Relaxed crystal structures

Fe3Al3Si2 (P-1), relaxed in r2SCAN:
{"group": "P-1", "cell": {"a": 4.656, "b": 6.196, "c": 7.367, "alpha": 103.99, "beta": 99.92, "gamma": 97.73}, "sites": [["Fe", "2i", 0.0701, 0.3286, 0.4204], ["Fe", "2i", 0.1384, 0.3382, 0.0468], ["Fe", "2i", 0.2745, 0.9917, 0.2325], ["Al", "2i", 0.2183, 0.9564, 0.891], ["Al", "2i", 0.2813, 0.0531, 0.5704], ["Al", "2i", 0.4572, 0.6165, 0.6712], ["Si", "2i", 0.0465, 0.6459, 0.2747], ["Si", "2i", 0.4138, 0.6735, 0.0653]]}

Fe3In3Si2 (P-1), relaxed in r2SCAN:
{"group": "P-1", "cell": {"a": 4.944, "b": 7.322, "c": 7.83, "alpha": 107.09, "beta": 97.81, "gamma": 100.14}, "sites": [["Fe", "2i", 0.0491, 0.3529, 0.4267], ["Fe", "2i", 0.1244, 0.3501, 0.0214], ["Fe", "2i", 0.2428, 0.9023, 0.2223], ["In", "2i", 0.2073, 0.9552, 0.8835], ["In", "2i", 0.2971, 0.1316, 0.5843], ["In", "2i", 0.4887, 0.6563, 0.6851], ["Si", "2i", 0.0614, 0.6049, 0.2705], ["Si", "2i", 0.4006, 0.6472, 0.0387]]}

Fe3Ga3Si2 (P-1), relaxed in r2SCAN:
{"group": "P-1", "cell": {"a": 4.724, "b": 6.21, "c": 7.473, "alpha": 102.03, "beta": 101.78, "gamma": 99.15}, "sites": [["Fe", "2i", 0.048, 0.3292, 0.4204], ["Fe", "2i", 0.1433, 0.338, 0.0448], ["Fe", "2i", 0.307, 0.9848, 0.2197], ["Ga", "2i", 0.1981, 0.9636, 0.8778], ["Ga", "2i", 0.2822, 0.0533, 0.5512], ["Ga", "2i", 0.4705, 0.6119, 0.6632], ["Si", "2i", 0.0549, 0.6421, 0.2639], ["Si", "2i", 0.4137, 0.671, 0.0527]]}

Fe3Ga4Si (P-1), relaxed in r2SCAN:
{"group": "P-1", "cell": {"a": 4.962, "b": 6.231, "c": 7.552, "alpha": 101.33, "beta": 105.44, "gamma": 97.34}, "sites": [["Fe", "2i", 0.0643, 0.3346, 0.422], ["Fe", "2i", 0.098, 0.3216, 0.0431], ["Fe", "2i", 0.2574, 0.9879, 0.2014], ["Ga", "2i", 0.2469, 0.9436, 0.8687], ["Ga", "2i", 0.27, 0.016, 0.5345], ["Ga", "2i", 0.4677, 0.6213, 0.6554], ["Si", "2i", 0.0193, 0.6396, 0.2733], ["Ga", "2i", 0.4704, 0.6644, 0.1201]]}

Fe3Al3Ge2 (P-1), relaxed in r2SCAN:
{"group": "P-1", "cell": {"a": 4.851, "b": 6.275, "c": 7.612, "alpha": 103.5, "beta": 101.69, "gamma": 96.79}, "sites": [["Fe", "2i", 0.0724, 0.3238, 0.4138], ["Fe", "2i", 0.1433, 0.335, 0.0465], ["Fe", "2i", 0.2663, 1.0007, 0.2377], ["Al", "2i", 0.2158, 0.9461, 0.8937], ["Al", "2i", 0.2773, 0.0284, 0.5636], ["Al", "2i", 0.4564, 0.6218, 0.6634], ["Ge", "2i", 0.0281, 0.6455, 0.2801], ["Ge", "2i", 0.4401, 0.6842, 0.0961]]}

Fe3Al3Sn2 (P-1), relaxed in r2SCAN:
{"group": "P-1", "cell": {"a": 5.125, "b": 6.815, "c": 7.682, "alpha": 96.03, "beta": 104.05, "gamma": 103.81}, "sites": [["Fe", "2i", 0.0559, 0.3158, 0.3942], ["Fe", "2i", 0.1397, 0.3466, 0.0797], ["Fe", "2i", 0.3968, 1.0342, 0.2115], ["Al", "2i", 0.1199, 0.9889, 0.8555], ["Al", "2i", 0.2871, 0.0646, 0.5362], ["Al", "2i", 0.4451, 0.6062, 0.6305], ["Sn", "2i", 0.0711, 0.6786, 0.2883], ["Sn", "2i", 0.4017, 0.6972, -0.0027]]}

Fe4Al3Si (P-1), relaxed in r2SCAN:
{"group": "P-1", "cell": {"a": 4.922, "b": 6.113, "c": 7.622, "alpha": 105.91, "beta": 104.25, "gamma": 94.77}, "sites": [["Fe", "2i", 0.0772, 0.3214, 0.4093], ["Fe", "2i", 0.066, 0.3174, 0.0763], ["Fe", "2i", 0.2724, 1.0019, 0.2158], ["Al", "2i", 0.2566, 0.9943, 0.8828], ["Al", "2i", 0.2664, -0.0041, 0.5383], ["Al", "2i", 0.444, 0.6143, 0.6686], ["Fe", "2i", -0.0853, 0.6606, 0.2464], ["Si", "2i", 0.3891, 0.6402, 0.1175]]}
